Relaxed structures: Pm-3m CsCl(110) on P3221 SiO2(10-11)

4 cells of CsCl(110) on 3 of SiO2(10-11), with [1-11] along [2-1-1-3]; the film is strained by +3.1% and +2.4% in the plane and −1.9% along its normal. The learned potential PET-MAD placed the film on the substrate, for up to three pairs of terminations. DFT then relaxed up to 6 Å on each side of the interface, with the rest of the substrate held and the rest of the film rigid, and the same atoms of each slab alone.

The interface (28 Cl, 28 Cs, 108 O and 54 Si atoms), relaxed in r2SCAN+rVV10:
218
Lattice="2.437 6.8404 0 -12.185 6.8404 0 0 0 51.84" pbc="T T F"
O -8.968 6.982 6.696
O -4.094 6.982 6.696
O 0.78 6.982 6.696
O -6.568 5.485 6.842
O -1.694 5.485 6.842
O -9.005 12.325 6.842
Si -7.606 6.693 7.306
Si -2.732 6.693 7.306
Si 2.142 6.693 7.306
O -3.172 3.316 7.428
O -10.483 10.157 7.428
O -5.609 10.157 7.428
Si -6.869 4.304 7.885
Si -1.995 4.304 7.885
Si -9.306 11.144 7.885
O -11.675 7.887 8.04
O -6.801 7.887 8.04
O -1.927 7.887 8.04
Si -4.204 2.579 8.433
Si 0.67 2.579 8.433
O -5.615 3.442 8.45
O -0.741 3.442 8.45
Si -6.641 9.419 8.433
O -8.052 10.282 8.45
O -7.765 5.482 8.884
O -2.891 5.482 8.884
O -10.202 12.323 8.884
O -3.419 2.608 9.882
O -10.73 9.449 9.882
O -5.856 9.449 9.882
Si -8.576 5.924 10.274
Si -3.702 5.924 10.274
Si 1.172 5.924 10.274
O -8.772 7.538 10.253
O -3.898 7.538 10.253
O 0.976 7.538 10.253
O -5.158 5.261 10.476
O -0.284 5.261 10.476
O -7.595 12.101 10.476
Si -2.355 1.904 10.893
Si -9.666 8.745 10.893
Si -4.792 8.745 10.893
O -1.33 3.045 11.471
O -7.618 5.372 11.45
O -2.744 5.372 11.45
O -8.641 9.886 11.471
O -3.767 9.886 11.471
O -10.055 12.213 11.45
Si -6.179 4.657 11.598
Si -1.305 4.657 11.598
Si -8.616 11.497 11.598
O -10.51 8.105 12.108
O -5.636 8.105 12.108
O -0.762 8.105 12.108
O -5.636 5.041 13.066
O -0.762 5.041 13.066
O -8.073 11.881 13.066
Si -11.053 8.488 13.576
Si -6.179 8.488 13.576
Si -1.305 8.488 13.576
O -3.767 3.26 13.703
O 1.107 3.26 13.703
O -6.204 10.1 13.703
O -0.345 1.033 13.771
O -7.656 7.874 13.771
O -2.782 7.874 13.771
Si -4.701 4.455 14.248
Si 0.173 4.455 14.248
Si -7.138 11.295 14.248
O -10.093 7.877 14.725
O -5.219 7.877 14.725
O -0.345 7.877 14.725
O -8.641 5.65 14.793
O -3.767 5.65 14.793
O 1.107 5.65 14.793
Si -8.616 7.262 14.92
Si -3.742 7.262 14.92
Si 1.132 7.262 14.92
O -5.636 3.869 15.43
O -0.762 3.869 15.43
O -8.073 10.709 15.43
O -0.762 0.805 16.388
O -8.073 7.645 16.388
O -3.199 7.645 16.388
Si -6.179 4.253 16.898
Si -1.305 4.253 16.898
Si -8.616 11.093 16.898
O -6.204 5.864 17.024
O -1.33 5.864 17.024
O -8.641 12.705 17.024
O -2.782 3.638 17.093
O -10.093 10.478 17.093
O -5.219 10.478 17.093
Si -12.012 7.059 17.57
Si -7.138 7.059 17.57
Si -2.264 7.059 17.57
O -5.219 3.641 18.046
O -0.345 3.641 18.046
O -7.656 10.481 18.046
O -11.078 8.255 18.114
O -6.204 8.255 18.114
O -1.33 8.255 18.114
Si -3.742 3.026 18.241
Si -11.053 9.866 18.241
Si -6.179 9.866 18.241
O -8.073 6.474 18.751
O -3.199 6.474 18.751
O 1.675 6.474 18.751
O -3.199 3.41 19.709
O -10.51 10.25 19.709
O -5.636 10.25 19.709
Si -3.756 6.76 20.239
Si 1.152 6.825 20.249
Si -8.577 6.891 20.213
O -1.381 1.591 20.332
O -5.188 6.027 20.428
O -10.064 6.288 20.394
O -3.885 8.366 20.39
O -8.613 8.507 20.397
O -0.256 6.096 20.51
Si -2.321 2.768 20.907
Si -4.826 9.555 20.93
Si -9.57 9.715 20.906
O -7.647 6.204 21.326
O -2.735 6.206 21.35
O 2.187 6.341 21.42
O -6.355 3.892 21.55
O -1.382 3.93 21.503
O -8.662 10.929 21.513
Si -6.205 5.505 21.58
Si -1.295 5.545 21.639
Si -8.537 12.545 21.576
O -3.305 2.107 22.011
O -5.868 8.898 21.984
O -10.541 9.107 22.047
O -5.745 5.94 23.045
O -10.184 6.125 23.025
O -0.817 5.913 23.117
Si -3.9 2.506 23.462
O -3.942 4.101 23.547
O -7.862 8.083 23.518
Si -6.47 8.977 23.481
Si -11.193 9.378 23.51
O -0.48 1.864 23.582
O -2.925 8.695 23.686
O 0.925 4.088 23.831
O -6.698 10.552 23.77
Si -9.199 7.315 23.986
Si -4.891 5.243 24.266
Si -0.033 5.301 24.428
O -10.244 8.439 24.481
Si -7.53 11.728 24.498
O -2.905 1.923 24.622
O -5.409 8.446 24.575
Si -1.433 1.282 24.742
O -3.769 6.39 24.651
O 1.021 6.534 24.788
Si -3.871 7.975 24.777
O -8.941 6.1 25.021
O -8.805 11.341 25.241
O -5.671 4.731 25.508
O -0.885 4.903 25.667
Cl -0.693 1.905 26.584
Cl -3.186 8.381 26.674
Cs -3.282 4.285 27.055
Cs -9.377 9.571 27.503
Cs -7.314 5.638 27.694
Cs 0.569 5.916 27.951
Cl -6.214 9.241 28.055
Cl -10.701 6.175 28.201
Cl -5.544 4.409 30.616
Cs -4.598 7.898 30.634
Cl 1.375 4.151 30.74
Cl -0.847 7.652 30.666
Cs -7.082 11.091 30.764
Cs -11.751 7.656 30.903
Cl -8.24 7.667 30.932
Cs -2.145 4.244 30.992
Cs -4.549 2.56 33.629
Cl -0.894 2.56 33.629
Cl -10.642 5.98 33.629
Cs -6.986 5.98 33.629
Cl -3.331 5.98 33.629
Cs 0.325 5.98 33.629
Cs -9.423 9.4 33.629
Cl -5.768 9.4 33.629
Cl -5.768 4.27 36.468
Cs -2.112 4.27 36.468
Cs -11.86 7.69 36.468
Cl -8.205 7.69 36.468
Cs -4.549 7.69 36.468
Cl -0.894 7.69 36.468
Cl -10.642 11.11 36.468
Cs -6.986 11.11 36.468
Cs -4.549 2.56 39.307
Cl -0.894 2.56 39.307
Cl -10.642 5.98 39.307
Cs -6.986 5.98 39.307
Cl -3.331 5.98 39.307
Cs 0.325 5.98 39.307
Cs -9.423 9.4 39.307
Cl -5.768 9.4 39.307
Cl -5.768 4.27 42.182
Cs -2.102 4.278 42.165
Cs -11.85 7.698 42.165
Cl -8.205 7.69 42.182
Cs -4.539 7.698 42.165
Cl -0.894 7.69 42.182
Cl -10.642 11.11 42.182
Cs -6.976 11.119 42.165
Cs -4.547 2.559 44.996
Cl -0.899 2.555 44.979
Cs -6.984 5.979 44.996
Cl -3.336 5.975 44.979
Cs 0.327 5.979 44.996
Cs -9.421 9.399 44.996
Cl -5.773 9.396 44.979
Cl -8.21 12.816 44.979

The strained slab of Pm-3m CsCl(110) alone (28 Cl and 28 Cs atoms), relaxed in r2SCAN+rVV10:
56
Lattice="2.437 6.8404 0 -12.185 6.8404 0 0 0 30.24" pbc="T T F"
Cs -4.572 2.587 6.59
Cl -0.938 2.579 6.607
Cs -7.023 5.998 6.594
Cl -3.37 6.003 6.607
Cs 0.288 5.995 6.592
Cs -9.452 9.42 6.585
Cl -5.819 9.414 6.596
Cl -8.252 12.833 6.605
Cs 0.285 0.871 9.419
Cl -5.809 4.277 9.399
Cs -2.14 4.303 9.415
Cl 1.509 4.286 9.41
Cl -8.246 7.711 9.405
Cs -4.591 7.708 9.414
Cl -0.93 7.709 9.406
Cs -7.024 11.128 9.419
Cs -4.586 2.58 12.287
Cl -0.93 2.58 12.287
Cl -10.678 6 12.287
Cs -7.023 6 12.287
Cl -3.367 6 12.287
Cs 0.288 6 12.287
Cs -9.46 9.421 12.287
Cl -5.804 9.421 12.287
Cs 0.288 0.87 15.127
Cl -5.804 4.29 15.127
Cs -2.149 4.29 15.127
Cl 1.507 4.29 15.127
Cl -8.241 7.711 15.127
Cs -4.586 7.711 15.127
Cl -0.93 7.711 15.127
Cs -7.023 11.131 15.127
Cs -4.586 2.58 17.966
Cl -0.93 2.58 17.966
Cl -10.678 6 17.966
Cs -7.023 6 17.966
Cl -3.367 6 17.966
Cs 0.288 6 17.966
Cs -9.46 9.421 17.966
Cl -5.804 9.421 17.966
Cs 0.298 0.879 20.824
Cl -5.805 4.29 20.841
Cs -2.139 4.299 20.824
Cl 1.506 4.29 20.841
Cl -8.242 7.711 20.841
Cs -4.576 7.719 20.824
Cl -0.931 7.711 20.841
Cs -7.013 11.139 20.824
Cl -0.936 2.576 23.638
Cl -3.373 5.996 23.638
Cl -5.81 9.416 23.638
Cl -8.247 12.836 23.638
Cs -4.584 2.579 23.655
Cs -7.021 6 23.655
Cs 0.29 6 23.655
Cs -9.458 9.42 23.655

The interface (28 Cl, 28 Cs, 108 O and 54 Si atoms), relaxed in r2SCAN+rVV10:
218
Lattice="2.437 6.8404 0 -12.185 6.8404 0 0 0 53.76" pbc="T T F"
O -0.618 2.595 6.603
O -7.929 9.435 6.603
O -3.055 9.435 6.603
Si -1.241 3.105 7.896
Si -8.552 9.945 7.896
Si -3.678 9.945 7.896
O -6.097 4.836 8.095
O -1.223 4.836 8.095
O -8.534 11.677 8.095
O -2.802 2.795 8.283
O -10.113 9.635 8.283
O -5.239 9.635 8.283
Si -6.719 5.871 9.058
Si -1.845 5.871 9.058
Si -9.156 12.712 9.058
O -11.034 7.322 9.154
O -6.16 7.322 9.154
O -1.286 7.322 9.154
Si -3.779 2.146 9.345
O -0.416 2.668 9.292
Si -11.091 8.986 9.345
Si -6.216 8.986 9.345
O -7.727 9.509 9.292
O -2.853 9.509 9.292
O -8.015 5.514 9.901
O -3.141 5.514 9.901
O 1.733 5.514 9.901
O -3.243 2.411 10.852
O -10.554 9.251 10.852
O -5.68 9.251 10.852
Si -8.625 5.906 11.375
Si -3.751 5.906 11.375
Si 1.123 5.906 11.375
O -5.261 5.304 11.47
O -0.387 5.304 11.47
O -8.641 7.499 11.478
O -3.767 7.499 11.478
O 1.107 7.499 11.478
O -7.698 12.145 11.47
Si -2.279 1.862 12.004
Si -9.59 8.702 12.004
Si -4.716 8.702 12.004
O -1.33 3.045 12.549
O -7.673 5.252 12.49
O -2.799 5.252 12.49
O -8.641 9.886 12.549
O -3.767 9.886 12.549
O -10.11 12.092 12.49
Si -6.179 4.657 12.676
Si -1.305 4.657 12.676
Si -8.616 11.497 12.676
O -10.51 8.105 13.186
O -5.636 8.105 13.186
O -0.762 8.105 13.186
O -5.636 5.041 14.144
O -0.762 5.041 14.144
O -8.073 11.881 14.144
Si -11.053 8.488 14.654
Si -6.179 8.488 14.654
Si -1.305 8.488 14.654
O -0.345 1.033 14.849
O -3.767 3.26 14.781
O 1.107 3.26 14.781
O -7.656 7.874 14.849
O -2.782 7.874 14.849
O -6.204 10.1 14.781
Si -4.701 4.455 15.326
Si 0.173 4.455 15.326
Si -7.138 11.295 15.326
O -10.093 7.877 15.802
O -5.219 7.877 15.802
O -0.345 7.877 15.802
O -8.641 5.65 15.87
O -3.767 5.65 15.87
O 1.107 5.65 15.87
Si -8.616 7.262 15.997
Si -3.742 7.262 15.997
Si 1.132 7.262 15.997
O -5.636 3.869 16.507
O -0.762 3.869 16.507
O -8.073 10.709 16.507
O -0.762 0.805 17.465
O -8.073 7.645 17.465
O -3.199 7.645 17.465
Si -6.179 4.253 17.976
Si -1.305 4.253 17.976
Si -8.616 11.093 17.976
O -6.204 5.864 18.102
O -1.33 5.864 18.102
O -8.641 12.705 18.102
O -2.782 3.638 18.171
O -10.093 10.478 18.171
O -5.219 10.478 18.171
Si -12.012 7.059 18.647
Si -7.138 7.059 18.647
Si -2.264 7.059 18.647
O -5.219 3.641 19.124
O -0.345 3.641 19.124
O -7.656 10.481 19.124
O -11.078 8.255 19.192
O -6.204 8.255 19.192
O -1.33 8.255 19.192
Si -3.742 3.026 19.319
Si -11.053 9.866 19.319
Si -6.179 9.866 19.319
O -8.073 6.474 19.829
O -3.199 6.474 19.829
O 1.675 6.474 19.829
O -3.199 3.41 20.787
O -10.51 10.25 20.787
O -5.636 10.25 20.787
Si -8.736 6.856 21.236
O -10.144 6.119 21.261
O -5.322 6.374 21.319
Si -3.796 6.915 21.253
Si 1.135 6.909 21.292
O -1.254 1.679 21.397
O -0.416 6.444 21.513
O -3.759 8.498 21.454
O -8.812 8.407 21.564
Si -2.2 2.87 21.955
Si -4.691 9.719 21.989
Si -9.678 9.705 22.066
O -6.132 4.106 22.304
O -1.272 4.135 22.332
O 2.095 6.13 22.327
O -8.57 10.812 22.439
Si -6.139 5.672 22.53
O -7.759 6.225 22.538
Si -8.602 12.408 22.512
O -2.916 6.266 22.593
Si -1.226 5.686 22.69
O -3.121 2.393 23.162
O -5.58 9.289 23.239
O -10.642 9.4 23.289
O -10.195 6.056 23.805
O -5.361 6.116 23.856
O -0.708 6.024 24.139
Si -8.653 6.062 24.24
Si -3.79 6.058 24.274
O -0.9 0.606 24.49
Si -3.552 2.984 24.633
O -3.261 4.604 24.552
O -8.011 4.663 24.616
O 1.471 4.723 24.823
O -2.694 9.627 24.775
Si -10.945 9.938 24.841
Si -5.916 9.885 24.755
Si 0.715 6.146 25.031
O -8.196 7.33 24.988
O -7.469 9.757 25.057
O -0.264 2.814 25.238
O -3.368 7.21 25.205
O -2.675 2.323 25.757
O -9.875 9.217 25.783
O -4.992 9.161 25.807
Si -1.226 1.556 25.906
Si -8.341 8.693 26.001
Si -3.417 8.717 25.986
O 0.531 6.796 26.488
O -7.878 8.418 27.433
O -2.761 8.769 27.356
Cl -0.504 1.981 27.849
Cs 0.271 6.394 29.598
Cs -6.76 6.72 29.578
Cs -8.956 9.993 29.658
Cs -4.594 3.074 29.794
Cl -10.627 6.606 29.843
Cl -3.151 6.287 29.91
Cl -5.534 10.147 29.868
Cl 1.521 4.744 32.452
Cl -0.572 8.316 32.478
Cs -11.64 8.191 32.627
Cl -8.017 8.324 32.584
Cs -4.43 8.292 32.572
Cs -6.762 11.768 32.558
Cl -5.612 4.892 32.682
Cs -2.034 4.901 32.728
Cs -4.392 3.162 35.434
Cl -0.737 3.162 35.434
Cl -10.485 6.582 35.434
Cs -6.829 6.582 35.434
Cl -3.174 6.582 35.434
Cs 0.482 6.582 35.434
Cs -9.266 10.003 35.434
Cl -5.611 10.003 35.434
Cs 0.482 1.452 38.273
Cl -5.611 4.872 38.273
Cs -1.955 4.872 38.273
Cl 1.7 4.872 38.273
Cl -8.048 8.292 38.273
Cs -4.392 8.292 38.273
Cl -0.737 8.293 38.273
Cs -6.829 11.713 38.273
Cs -4.392 3.162 41.112
Cl -0.737 3.162 41.112
Cl -10.485 6.582 41.112
Cs -6.829 6.582 41.112
Cl -3.174 6.582 41.112
Cs 0.482 6.582 41.112
Cs -9.266 10.003 41.112
Cl -5.611 10.003 41.112
Cs 0.492 1.461 43.97
Cl -5.611 4.872 43.987
Cs -1.945 4.881 43.97
Cl 1.7 4.872 43.987
Cl -8.048 8.292 43.987
Cs -4.382 8.301 43.97
Cl -0.737 8.293 43.987
Cs -6.819 11.721 43.97
Cs -4.39 3.161 46.801
Cl -0.742 3.158 46.784
Cl -10.49 6.578 46.784
Cs -6.827 6.582 46.801
Cl -3.179 6.578 46.784
Cs 0.484 6.582 46.801
Cs -9.264 10.002 46.801
Cl -5.616 9.998 46.784
